Relaxed structures: Fm-3m SrO(100) on Fm-3m PbSe(110)

6 cells of SrO(100) on 3 of PbSe(110), with [011] along [1-1-2]; the film is strained by +3.4% and −2.5% in the plane and −0.1% along its normal. The learned potential PET-MAD placed the film on the substrate, for up to three pairs of terminations. DFT then relaxed up to 6 Å on each side of the interface, with the rest of the substrate held and the rest of the film rigid, and the same atoms of each slab alone.

The strained slab of Fm-3m SrO(100) alone (42 O and 42 Sr atoms), relaxed in r2SCAN+rVV10:
84
Lattice="4.3452 6.145 0 -8.6904 6.145 0 0 0 28.8" pbc="T T F"
Sr 0.312 3.529 6.731
Sr -2.585 5.577 6.731
Sr 2.485 6.601 6.731
Sr -5.482 7.625 6.731
Sr -0.412 8.65 6.731
Sr -3.309 10.698 6.731
O 0.674 0.966 6.788
O -2.223 3.014 6.788
O 2.847 4.038 6.788
O -5.119 5.062 6.788
O -0.05 6.087 6.788
O -2.947 8.135 6.788
O 0.312 3.528 9.241
O -2.585 5.577 9.241
O 2.485 6.601 9.241
O -5.482 7.625 9.241
O -0.412 8.649 9.241
O -3.309 10.698 9.241
Sr 0.674 0.969 9.266
Sr -2.223 3.017 9.266
Sr 2.847 4.041 9.266
Sr -5.119 5.065 9.266
Sr -0.05 6.089 9.266
Sr -2.947 8.138 9.266
O 0.675 0.969 11.828
O -2.222 3.017 11.828
Sr 0.313 3.529 11.828
O 2.847 4.041 11.828
O -5.119 5.066 11.828
Sr -2.584 5.578 11.828
O -0.049 6.09 11.828
Sr 2.485 6.602 11.828
Sr -5.481 7.626 11.828
O -2.946 8.138 11.828
Sr -0.412 8.65 11.828
Sr -3.308 10.698 11.828
Sr 0.675 0.969 14.4
Sr -2.222 3.017 14.4
O 0.313 3.529 14.4
Sr 2.847 4.041 14.4
Sr -5.119 5.066 14.4
O -2.584 5.578 14.4
Sr -0.049 6.09 14.4
O 2.485 6.602 14.4
O -5.481 7.626 14.4
Sr -2.946 8.138 14.4
O -0.412 8.65 14.4
O -3.308 10.698 14.4
O 0.675 0.969 16.972
O -2.222 3.017 16.972
Sr 0.313 3.529 16.972
O 2.847 4.041 16.972
O -5.119 5.066 16.972
Sr -2.584 5.578 16.972
O -0.049 6.09 16.972
Sr 2.485 6.602 16.972
Sr -5.481 7.626 16.972
O -2.946 8.138 16.972
Sr -0.412 8.65 16.972
Sr -3.308 10.698 16.972
Sr 0.676 0.97 19.544
Sr -2.221 3.019 19.544
O 0.31 3.528 19.545
Sr 2.849 4.043 19.544
Sr -5.118 5.067 19.544
O -2.587 5.576 19.545
Sr -0.048 6.091 19.544
O 2.482 6.6 19.545
O -5.484 7.624 19.545
Sr -2.945 8.14 19.544
O -0.414 8.649 19.545
O -3.311 10.697 19.545
O 0.674 0.961 22.016
O -2.223 3.01 22.016
O 2.847 4.034 22.016
O -5.119 5.058 22.016
O -0.05 6.082 22.016
O -2.947 8.131 22.016
Sr 0.312 3.529 22.084
Sr -2.585 5.577 22.084
Sr 2.484 6.601 22.084
Sr -5.482 7.625 22.084
Sr -0.413 8.65 22.084
Sr -3.309 10.698 22.084
